Relaxed structures: I4/mmm TaNi2(001) on I4/m Hf5Te4(110)

12 cells of TaNi2(001) on 4 of Hf5Te4(110), with [010] along [1-13]; the film is strained by +0.8% and −4.2% in the plane and +1.5% along its normal. The learned potential PET-MAD placed the film on the substrate, for up to three pairs of terminations. DFT then relaxed up to 6 Å on each side of the interface, with the rest of the substrate held and the rest of the film rigid, and the same atoms of each slab alone.

The interface (40 Hf, 72 Ni, 36 Ta and 32 Te atoms), relaxed in r2SCAN+rVV10:
180
Lattice="5.6602 7.5406 0 -9.4336 7.5406 0 0 0 38.4" pbc="T T F"
Te -5.662 5.839 6.715
Te -1.888 5.839 6.715
Te 1.885 5.839 6.715
Te -3.775 13.38 6.715
Hf -7.551 7.97 7.134
Hf -3.777 7.97 7.134
Hf -0.004 7.97 7.134
Hf 3.77 7.97 7.134
Te 0 2.562 7.434
Te -5.661 10.103 7.434
Te -1.887 10.103 7.434
Te 1.886 10.103 7.434
Hf -3.773 5.094 8.818
Hf 0 5.094 8.818
Hf 3.773 5.094 8.818
Hf -1.887 12.634 8.818
Hf -5.664 7.534 9.327
Hf -1.891 7.534 9.327
Hf 1.883 7.534 9.327
Hf 5.656 7.534 9.327
Hf -1.887 2.426 9.686
Hf -7.547 9.966 9.686
Hf -3.773 9.966 9.686
Hf 0 9.966 9.686
Te -5.66 5.004 11.038
Te -1.887 5.004 11.038
Te 1.887 5.004 11.038
Te -3.773 12.544 11.038
Hf -7.547 7.104 11.704
Hf -3.773 7.104 11.704
Hf 0 7.104 11.704
Hf 3.774 7.104 11.704
Te 0 1.761 11.813
Te -5.66 9.302 11.813
Te -1.887 9.302 11.813
Te 1.887 9.302 11.813
Te -3.773 5.779 14.281
Te 0 5.779 14.281
Te 3.774 5.779 14.281
Te -1.887 13.32 14.281
Hf 0 0.436 14.39
Hf -5.66 7.977 14.39
Hf -1.887 7.977 14.39
Hf 1.887 7.977 14.39
Te -1.899 2.541 15.006
Te 1.888 2.552 14.982
Te -3.759 10.09 14.972
Te -0.005 10.075 15.034
Hf -5.674 5.102 16.384
Hf -1.869 5.114 16.391
Hf 1.895 5.123 16.404
Hf -3.778 12.648 16.385
Hf -7.545 7.534 16.805
Hf -3.792 7.532 16.817
Hf -0.006 7.553 16.862
Hf 3.779 7.555 16.853
Hf -5.641 10.047 17.132
Hf -0.008 2.5 17.152
Hf -1.927 9.966 17.199
Hf 1.871 9.973 17.21
Te -3.779 4.981 18.532
Te -0.014 5.034 18.622
Te -5.665 12.54 18.637
Te -1.915 12.483 18.577
Te -7.495 9.409 19.16
Te -1.838 1.887 19.297
Te -3.858 9.309 19.297
Hf -3.712 14.647 19.345
Hf -5.734 6.971 19.372
Hf -1.936 7.066 19.373
Hf 1.937 7.143 19.372
Te -0.026 9.402 19.389
Ni -3.893 6.003 20.912
Ni 0.736 2.665 21.246
Ni -1.624 4.797 21.171
Ni 2.779 5.344 21.165
Ni -1.965 9.209 21.187
Ni 2.069 9.479 21.238
Ni -4.311 11.134 21.178
Ni -0.188 11.62 21.239
Ni -2.383 13.376 21.153
Ni 0.103 7.358 21.271
Ni 4.258 7.862 21.29
Ni -6.646 8.382 21.276
Ta -4.263 8.683 22.269
Ta 0.499 5.015 22.404
Ta -1.426 2.521 22.534
Ta -6.001 6.275 22.506
Ta -2.01 6.895 22.512
Ta -6.544 10.633 22.5
Ta -4.644 13.193 22.504
Ta -3.715 4.29 22.587
Ta 2.269 7.391 22.62
Ta -8.591 8.056 22.598
Ta -0.004 9.431 22.63
Ta -2.321 11.312 22.611
Ni 0.741 2.803 23.823
Ni -1.576 4.737 23.848
Ni 2.648 5.212 23.825
Ni -6.401 8.482 23.814
Ni -2.187 9.091 23.83
Ni -4.462 10.889 23.825
Ni -4.001 6.474 23.887
Ni 0.131 7.175 23.858
Ni 4.39 7.879 23.883
Ni 2.153 9.611 23.897
Ni -0.207 11.666 23.904
Ni -2.504 13.464 23.854
Ni -1.402 2.515 25.131
Ni -3.724 4.305 25.148
Ni 0.521 5.002 25.112
Ni -8.506 8.12 25.144
Ni -4.267 8.705 25.087
Ni -0.024 9.41 25.146
Ni -6.593 10.628 25.143
Ni -4.685 13.165 25.108
Ni -6.13 6.295 25.163
Ni -1.913 6.892 25.167
Ni 2.322 7.423 25.166
Ni -2.347 11.267 25.16
Ta 0.71 2.784 26.483
Ta -1.648 4.669 26.483
Ta 2.597 5.297 26.483
Ta -4.007 6.554 26.483
Ta 0.239 7.182 26.483
Ta 4.484 7.811 26.483
Ta -6.365 8.439 26.483
Ta -2.12 9.068 26.483
Ta 2.125 9.696 26.483
Ta -4.478 10.953 26.483
Ta -0.233 11.581 26.483
Ta -2.591 13.466 26.483
Ni -1.413 2.469 27.804
Ni -3.771 4.354 27.804
Ni 0.474 4.982 27.804
Ni -6.13 6.239 27.804
Ni -1.885 6.868 27.804
Ni 2.361 7.496 27.804
Ni -8.488 8.124 27.804
Ni -4.243 8.753 27.804
Ni 0.002 9.381 27.804
Ni -6.601 10.638 27.804
Ni -2.356 11.266 27.804
Ni -4.715 13.151 27.804
Ni 0.706 2.782 29.077
Ni -1.653 4.667 29.077
Ni 2.592 5.295 29.077
Ni -4.011 6.552 29.077
Ni 0.234 7.18 29.077
Ni 4.479 7.809 29.077
Ni -6.37 8.437 29.077
Ni -2.124 9.066 29.077
Ni 2.121 9.694 29.077
Ni -4.483 10.951 29.077
Ni -0.238 11.579 29.077
Ni -2.596 13.464 29.077
Ta -1.421 2.46 30.461
Ta -3.779 4.346 30.461
Ta 0.466 4.974 30.461
Ta -6.138 6.231 30.461
Ta -1.893 6.859 30.461
Ta 2.353 7.487 30.461
Ta -8.496 8.116 30.461
Ta -4.251 8.744 30.461
Ta -0.006 9.373 30.461
Ta -6.609 10.629 30.461
Ta -2.364 11.258 30.461
Ta -4.723 13.143 30.461
Ni 0.7 2.775 31.73
Ni -1.658 4.66 31.73
Ni 2.587 5.289 31.73
Ni -4.016 6.545 31.73
Ni 0.229 7.174 31.73
Ni 4.474 7.802 31.73
Ni -6.375 8.431 31.73
Ni -2.13 9.059 31.73
Ni 2.115 9.687 31.73
Ni -4.488 10.944 31.73
Ni -0.243 11.573 31.73
Ni -2.602 13.458 31.73

The strained slab of I4/mmm TaNi2(001) alone (72 Ni and 36 Ta atoms), relaxed in r2SCAN+rVV10:
108
Lattice="5.6602 7.5406 0 -9.4336 7.5406 0 0 0 24" pbc="T T F"
Ni 0.687 2.78 6.753
Ni -1.671 4.665 6.753
Ni 2.574 5.294 6.753
Ni -4.03 6.55 6.753
Ni 0.216 7.179 6.753
Ni 4.461 7.807 6.753
Ni -6.388 8.435 6.753
Ni -2.143 9.064 6.753
Ni 2.102 9.692 6.753
Ni -4.501 10.949 6.753
Ni -0.256 11.577 6.753
Ni -2.615 13.463 6.753
Ta -1.435 2.466 8.036
Ta -3.794 4.351 8.036
Ta 0.451 4.979 8.036
Ta -6.152 6.236 8.036
Ta -1.907 6.865 8.036
Ta 2.338 7.493 8.036
Ta -8.511 8.121 8.036
Ta -4.265 8.75 8.036
Ta -0.02 9.378 8.036
Ta -6.624 10.635 8.036
Ta -2.379 11.263 8.036
Ta -4.737 13.148 8.036
Ni 0.687 2.78 9.383
Ni -1.671 4.665 9.383
Ni 2.574 5.294 9.383
Ni -4.029 6.55 9.383
Ni 0.216 7.179 9.383
Ni 4.461 7.807 9.383
Ni -6.388 8.436 9.383
Ni -2.143 9.064 9.383
Ni 2.102 9.692 9.383
Ni -4.501 10.949 9.383
Ni -0.256 11.578 9.383
Ni -2.614 13.463 9.383
Ni -1.435 2.466 10.662
Ni -3.794 4.351 10.662
Ni 0.451 4.979 10.662
Ni -6.152 6.236 10.662
Ni -1.907 6.865 10.662
Ni 2.338 7.493 10.662
Ni -8.511 8.121 10.662
Ni -4.265 8.75 10.662
Ni -0.02 9.378 10.662
Ni -6.624 10.635 10.662
Ni -2.379 11.263 10.662
Ni -4.737 13.148 10.662
Ta 0.687 2.78 12.003
Ta -1.671 4.665 12.003
Ta 2.574 5.293 12.003
Ta -4.03 6.55 12.003
Ta 0.216 7.179 12.003
Ta 4.461 7.807 12.003
Ta -6.388 8.435 12.003
Ta -2.143 9.064 12.003
Ta 2.102 9.692 12.003
Ta -4.501 10.949 12.003
Ta -0.256 11.577 12.003
Ta -2.615 13.462 12.003
Ni -1.436 2.465 13.325
Ni -3.794 4.35 13.325
Ni 0.451 4.979 13.325
Ni -6.153 6.235 13.325
Ni -1.908 6.864 13.325
Ni 2.338 7.492 13.325
Ni -8.511 8.121 13.325
Ni -4.266 8.749 13.325
Ni -0.021 9.377 13.325
Ni -6.624 10.634 13.325
Ni -2.379 11.262 13.325
Ni -4.738 13.148 13.325
Ni 0.683 2.778 14.598
Ni -1.676 4.663 14.598
Ni 2.569 5.291 14.598
Ni -4.034 6.548 14.598
Ni 0.211 7.177 14.598
Ni 4.456 7.805 14.598
Ni -6.393 8.433 14.598
Ni -2.148 9.062 14.598
Ni 2.098 9.69 14.598
Ni -4.506 10.947 14.598
Ni -0.261 11.575 14.598
Ni -2.619 13.46 14.598
Ta -1.444 2.457 15.982
Ta -3.802 4.342 15.982
Ta 0.443 4.97 15.982
Ta -6.161 6.227 15.982
Ta -1.916 6.855 15.982
Ta 2.329 7.484 15.982
Ta -8.519 8.112 15.982
Ta -4.274 8.741 15.982
Ta -0.029 9.369 15.982
Ta -6.632 10.626 15.982
Ta -2.387 11.254 15.982
Ta -4.746 13.139 15.982
Ni 0.677 2.772 17.251
Ni -1.681 4.657 17.251
Ni 2.564 5.285 17.251
Ni -4.04 6.542 17.251
Ni 0.206 7.17 17.251
Ni 4.451 7.799 17.251
Ni -6.398 8.427 17.251
Ni -2.153 9.055 17.251
Ni 2.092 9.684 17.251
Ni -4.511 10.941 17.251
Ni -0.266 11.569 17.251
Ni -2.625 13.454 17.251
